Relaxed structures: P63/mmc WB2(0001) on P-3m1 BaMg2Sb2(0001)

7 cells of WB2(0001) on 3 of BaMg2Sb2(0001), with [1-540] along [1-100]; the film is strained by +4.0% and +4.0% in the plane and −1.9% along its normal. The learned potential PET-MAD placed the film on the substrate, for up to three pairs of terminations. DFT then relaxed up to 6 Å on each side of the interface, with the rest of the substrate held and the rest of the film rigid, and the same atoms of each slab alone.

The interface (56 B, 9 Ba, 18 Mg, 18 Sb and 28 W atoms), relaxed in r2SCAN+rVV10:
129
Lattice="0 8.2721 0 -7.1638 -4.136 0 0 0 50.4" pbc="T T F"
Mg -4.78 -2.755 7.107
Mg -2.392 1.381 7.107
Mg -0.004 5.517 7.107
Sb -2.39 -1.378 7.64
Sb -4.778 2.758 7.64
Sb -0.002 2.758 7.64
Ba -7.162 -4.133 9.945
Ba -4.774 0.003 9.945
Ba -2.387 4.139 9.945
Sb -4.776 -2.757 12.127
Sb -2.388 1.379 12.127
Sb 0 5.515 12.127
Mg -2.388 -1.379 13.005
Mg -4.776 2.757 13.005
Mg 0 2.757 13.005
Mg -4.776 -2.757 15.023
Mg -2.388 1.379 15.023
Mg 0 5.515 15.023
Sb -2.388 -1.379 15.9
Sb -4.776 2.757 15.9
Sb 0 2.757 15.9
Ba -4.776 0 18.088
Ba 0 0 18.088
Ba -2.388 4.136 18.088
Sb -4.776 -2.757 20.276
Sb -2.388 1.379 20.276
Sb 0 5.515 20.276
Mg -2.388 -1.379 21.154
Mg -4.776 2.757 21.154
Mg 0 2.757 21.154
Mg -4.776 -2.757 23.172
Mg -2.388 1.379 23.172
Mg 0 5.515 23.172
Sb -2.388 -1.379 24.049
Sb -4.776 2.757 24.049
Sb 0 2.757 24.049
Ba -2.384 4.125 26.038
Ba -4.79 0 26.168
Ba 0 0.009 26.52
Sb -5.114 -2.172 28.841
Sb -2.716 0.806 28.824
Sb -6.536 1.381 28.812
Mg -0.673 2.894 28.896
Mg -4.319 3.256 28.923
Mg -2.188 6.218 28.948
W -4.791 -0.005 30.969
W -2.667 2.509 31.12
W -0.808 4.674 31.127
W -3.691 5.209 31.13
W -6.782 -2.513 31.165
W -1.605 -0.457 31.164
W -5.956 2.941 31.169
B -5.099 -1.791 32.55
B -3.08 0.596 32.548
B -6.146 1.15 32.557
B -0.985 2.919 32.619
B -4.13 3.513 32.608
B -2.046 5.931 32.605
B -7.158 4.112 32.684
B -4.778 -0.013 33.169
B -6.794 -2.36 33.279
B -1.733 -0.592 33.273
B -2.752 2.341 33.258
B -5.797 2.911 33.278
B -0.667 4.709 33.261
B -3.757 5.336 33.258
W -5.105 -1.771 34.827
W -3.087 0.574 34.825
W -6.124 1.143 34.829
W -1.007 2.939 34.858
W -4.087 3.515 34.856
W -7.154 4.121 34.878
W -2.045 5.896 34.855
B -6.816 -2.38 36.382
B -3.404 -1.198 36.382
B -6.474 -0.607 36.382
B -1.698 -0.607 36.382
B -4.769 -0.016 36.382
B -1.357 1.166 36.382
B -4.427 1.757 36.382
B -2.722 2.347 36.382
B -5.792 2.938 36.382
B -2.38 4.12 36.382
B -5.451 4.711 36.382
B -0.675 4.711 36.382
B -3.745 5.302 36.382
B -0.334 6.484 36.382
W -5.109 -1.789 37.911
W -3.062 0.575 37.911
W -6.133 1.165 37.911
W -1.016 2.938 37.911
W -4.086 3.529 37.911
W -7.156 4.12 37.911
W -2.039 5.892 37.911
B -6.815 -2.382 39.469
B -1.698 -0.609 39.469
B -4.768 -0.018 39.469
B -2.722 2.345 39.469
B -5.792 2.936 39.469
B -0.675 4.708 39.469
B -3.745 5.299 39.469
B -5.108 -1.789 40.119
B -3.061 0.574 40.119
B -6.131 1.165 40.119
B -1.014 2.938 40.119
B -4.085 3.529 40.119
B -7.155 4.119 40.119
B -2.038 5.892 40.119
W -6.811 -2.378 41.693
W -1.694 -0.606 41.693
W -4.764 -0.015 41.693
W -2.717 2.349 41.693
W -5.787 2.94 41.693
W -0.67 4.712 41.693
W -3.741 5.303 41.693
B -5.108 -1.791 43.215
B -3.402 -1.2 43.197
B -6.472 -0.609 43.197
B -3.062 0.573 43.215
B -6.132 1.164 43.215
B -1.355 1.163 43.197
B -4.426 1.754 43.197
B -1.015 2.936 43.215
B -4.085 3.527 43.215
B -7.155 4.118 43.215
B -2.379 4.118 43.197
B -5.449 4.709 43.197
B -2.038 5.891 43.215
B -0.332 6.481 43.197

The strained slab of P63/mmc WB2(0001) alone (56 B and 28 W atoms), relaxed in r2SCAN+rVV10:
84
Lattice="0 8.2721 0 -7.1638 -4.136 0 0 0 25.6" pbc="T T F"
W -6.83 -2.38 6.751
W -1.713 -0.607 6.751
W -4.783 -0.016 6.751
W -2.736 2.347 6.751
W -5.806 2.938 6.751
W -0.689 4.711 6.751
W -3.76 5.302 6.751
B -5.125 -1.791 8.203
B -3.079 0.573 8.203
B -6.149 1.164 8.203
B -1.032 2.936 8.203
B -4.102 3.527 8.203
B -2.055 5.891 8.203
B -0.008 8.254 8.203
B -6.833 -2.378 8.852
B -1.716 -0.605 8.852
B -4.787 -0.014 8.852
B -2.74 2.349 8.852
B -5.81 2.94 8.852
B -0.693 4.713 8.852
B -3.763 5.304 8.852
W -5.128 -1.793 10.46
W -3.082 0.57 10.46
W -6.152 1.161 10.46
W -1.035 2.934 10.46
W -4.105 3.525 10.46
W -2.058 5.888 10.46
W -0.011 8.251 10.46
B -6.83 -2.379 11.991
B -3.418 -1.198 11.991
B -6.488 -0.607 11.991
B -1.712 -0.607 11.991
B -4.783 -0.016 11.991
B -1.371 1.166 11.991
B -4.441 1.757 11.991
B -2.736 2.347 11.991
B -5.806 2.938 11.991
B -2.394 4.12 11.991
B -5.465 4.711 11.991
B -0.689 4.711 11.991
B -3.759 5.302 11.991
B -0.347 6.484 11.991
W -5.123 -1.789 13.521
W -3.076 0.575 13.521
W -6.147 1.166 13.521
W -1.03 2.938 13.521
W -4.1 3.529 13.521
W -2.053 5.892 13.521
W -0.006 8.256 13.521
B -6.829 -2.382 15.079
B -1.712 -0.609 15.079
B -4.782 -0.018 15.079
B -2.736 2.345 15.079
B -5.806 2.936 15.079
B -0.689 4.709 15.079
B -3.759 5.3 15.079
B -5.122 -1.789 15.728
B -3.075 0.574 15.728
B -6.145 1.165 15.728
B -1.028 2.938 15.728
B -4.099 3.529 15.728
B -2.052 5.892 15.728
B -0.005 8.256 15.728
W -6.825 -2.378 17.302
W -1.708 -0.605 17.302
W -4.778 -0.015 17.302
W -2.731 2.349 17.302
W -5.801 2.94 17.302
W -0.684 4.712 17.302
W -3.755 5.303 17.302
B -5.122 -1.79 18.824
B -3.416 -1.2 18.806
B -6.486 -0.609 18.806
B -3.076 0.573 18.824
B -6.146 1.164 18.824
B -1.369 1.164 18.806
B -4.44 1.754 18.806
B -1.029 2.937 18.824
B -4.099 3.527 18.824
B -2.393 4.118 18.806
B -5.463 4.709 18.806
B -2.052 5.891 18.824
B -0.346 6.481 18.806
B -0.005 8.254 18.824

The interface (56 B, 9 Ba, 18 Mg, 18 Sb and 28 W atoms), relaxed in r2SCAN+rVV10:
129
Lattice="0 8.2721 0 -7.1638 -4.136 0 0 0 50.4" pbc="T T F"
Mg -4.78 -2.755 7.058
Mg -2.392 1.381 7.058
Mg -0.004 5.517 7.058
Sb -2.39 -1.378 7.591
Sb -4.778 2.758 7.591
Sb -0.002 2.758 7.591
Ba -7.162 -4.133 9.896
Ba -4.774 0.003 9.896
Ba -2.387 4.139 9.896
Sb -4.776 -2.757 12.078
Sb -2.388 1.379 12.078
Sb 0 5.515 12.078
Mg -2.388 -1.379 12.956
Mg -4.776 2.757 12.956
Mg 0 2.757 12.956
Mg -4.776 -2.757 14.974
Mg -2.388 1.379 14.974
Mg 0 5.515 14.974
Sb -2.388 -1.379 15.851
Sb -4.776 2.757 15.851
Sb 0 2.757 15.851
Ba -4.776 0 18.039
Ba 0 0 18.039
Ba -2.388 4.136 18.039
Sb -4.776 -2.757 20.227
Sb -2.388 1.379 20.227
Sb 0 5.515 20.227
Mg -2.388 -1.379 21.105
Mg -4.776 2.757 21.105
Mg 0 2.757 21.105
Mg -4.776 -2.757 23.123
Mg -2.388 1.379 23.123
Mg 0 5.515 23.123
Sb -2.388 -1.379 24
Sb -4.776 2.757 24
Sb 0 2.757 24
Ba -7.151 -4.043 26.175
Ba -4.695 -0.05 26.17
Ba -2.463 4.1 26.179
Sb -7.152 1.38 27.741
Sb -2.367 1.382 28.687
Sb -4.76 5.514 28.731
Mg -5.005 2.569 29.12
Mg -0.022 3.064 29.127
Mg -2.084 6.786 29.128
B -2.337 1.376 31.204
B -4.726 5.51 31.212
B -6.457 -2.156 31.341
B -3.336 -1.562 31.347
B -6.78 -0.398 31.335
B -3.718 0.184 31.326
B -5.403 0.792 31.312
B -0.618 0.776 31.325
B -5.745 2.547 31.339
B -2.677 3.167 31.329
B -1.309 4.323 31.319
B -1.648 6.112 31.333
B -0.299 7.284 31.307
B -4.384 3.711 31.351
W -5.072 -1 32.851
W -1.991 -0.358 32.875
W -7.114 1.374 32.853
W -4.014 1.944 32.875
W -1.009 2.539 32.874
W -6.083 4.33 32.853
W -3.024 4.927 32.853
B -6.788 -0.407 34.399
B -3.711 0.195 34.41
B -0.637 0.78 34.411
B -5.744 2.552 34.398
B -2.682 3.146 34.409
B -4.733 5.509 34.39
B -1.663 6.111 34.396
B -5.074 -0.989 35.039
B -7.117 1.376 35.04
B -6.091 4.331 35.04
B -3.023 4.926 35.041
B -2.001 -0.396 35.053
B -4.048 1.97 35.055
B -0.977 2.56 35.054
W -6.769 -0.396 36.629
W -3.698 0.195 36.629
W -0.628 0.786 36.629
W -5.745 2.558 36.629
W -2.675 3.149 36.629
W -4.722 5.513 36.629
W -1.652 6.103 36.629
B -6.427 -2.168 38.159
B -3.357 -1.577 38.159
B -5.062 -0.987 38.159
B -1.992 -0.396 38.159
B -5.404 0.786 38.159
B -7.109 1.376 38.159
B -2.333 1.377 38.159
B -4.039 1.967 38.159
B -0.969 2.558 38.159
B -4.38 3.74 38.159
B -6.086 4.331 38.159
B -1.31 4.331 38.159
B -3.015 4.922 38.159
B -0.287 7.286 38.159
W -6.767 -0.397 39.67
W -3.696 0.194 39.67
W -0.626 0.785 39.67
W -5.743 2.558 39.67
W -2.673 3.149 39.67
W -4.72 5.512 39.67
W -1.65 6.103 39.67
B -5.063 -0.988 41.268
B -1.993 -0.397 41.268
B -7.11 1.375 41.268
B -4.04 1.966 41.268
B -0.969 2.557 41.268
B -6.086 4.33 41.268
B -3.016 4.92 41.268
B -6.77 -0.398 41.929
B -3.7 0.193 41.929
B -0.629 0.784 41.929
B -5.746 2.557 41.929
B -2.676 3.147 41.929
B -4.723 5.511 41.929
B -1.653 6.102 41.929
W -5.065 -0.988 43.373
W -1.994 -0.397 43.373
W -7.112 1.375 43.373
W -4.041 1.966 43.373
W -0.971 2.557 43.373
W -6.088 4.33 43.373
W -3.018 4.921 43.373

The strained slab of P63/mmc WB2(0001) alone (56 B and 28 W atoms), relaxed in r2SCAN+rVV10:
84
Lattice="0 8.2721 0 -7.1638 -4.136 0 0 0 25.6" pbc="T T F"
B -6.424 -2.167 6.753
B -3.353 -1.576 6.753
B -6.765 -0.394 6.753
B -3.695 0.197 6.753
B -5.4 0.788 6.753
B -0.625 0.788 6.753
B -2.33 1.378 6.752
B -5.742 2.561 6.753
B -2.671 3.151 6.753
B -4.377 3.742 6.753
B -1.307 4.333 6.753
B -4.718 5.515 6.753
B -1.648 6.106 6.753
B -0.283 7.287 6.752
W -5.056 -0.987 8.31
W -1.986 -0.397 8.31
W -7.103 1.376 8.31
W -4.032 1.967 8.31
W -0.962 2.558 8.31
W -6.079 4.33 8.31
W -3.009 4.921 8.31
B -6.765 -0.39 9.864
B -3.695 0.201 9.864
B -0.625 0.792 9.864
B -5.742 2.565 9.864
B -2.671 3.155 9.864
B -4.718 5.519 9.864
B -1.648 6.11 9.864
B -5.062 -0.99 10.493
B -1.992 -0.399 10.493
B -7.109 1.374 10.493
B -4.039 1.965 10.493
B -0.969 2.555 10.493
B -6.086 4.328 10.493
B -3.015 4.919 10.493
W -6.762 -0.396 12.079
W -3.692 0.195 12.079
W -0.622 0.785 12.079
W -5.739 2.558 12.079
W -2.669 3.149 12.079
W -4.716 5.512 12.079
W -1.645 6.103 12.079
B -6.421 -2.168 13.608
B -3.351 -1.578 13.608
B -5.056 -0.987 13.608
B -1.986 -0.396 13.608
B -5.397 0.786 13.608
B -7.103 1.376 13.608
B -2.327 1.377 13.608
B -4.033 1.967 13.608
B -0.963 2.558 13.608
B -4.374 3.74 13.608
B -6.079 4.33 13.608
B -1.304 4.331 13.608
B -3.009 4.921 13.608
B -0.281 7.285 13.608
W -6.761 -0.397 15.12
W -3.69 0.194 15.12
W -0.62 0.785 15.12
W -5.737 2.557 15.12
W -2.667 3.148 15.12
W -4.714 5.512 15.12
W -1.644 6.103 15.12
B -5.057 -0.989 16.718
B -1.987 -0.398 16.718
B -7.104 1.375 16.718
B -4.034 1.966 16.718
B -0.963 2.557 16.718
B -6.08 4.329 16.718
B -3.01 4.92 16.718
B -6.764 -0.398 17.379
B -3.693 0.193 17.379
B -0.623 0.784 17.379
B -5.74 2.556 17.379
B -2.67 3.147 17.379
B -4.717 5.511 17.379
B -1.647 6.101 17.379
W -5.059 -0.988 18.823
W -1.988 -0.397 18.823
W -7.105 1.375 18.823
W -4.035 1.966 18.823
W -0.965 2.557 18.823
W -6.082 4.33 18.823
W -3.012 4.92 18.823
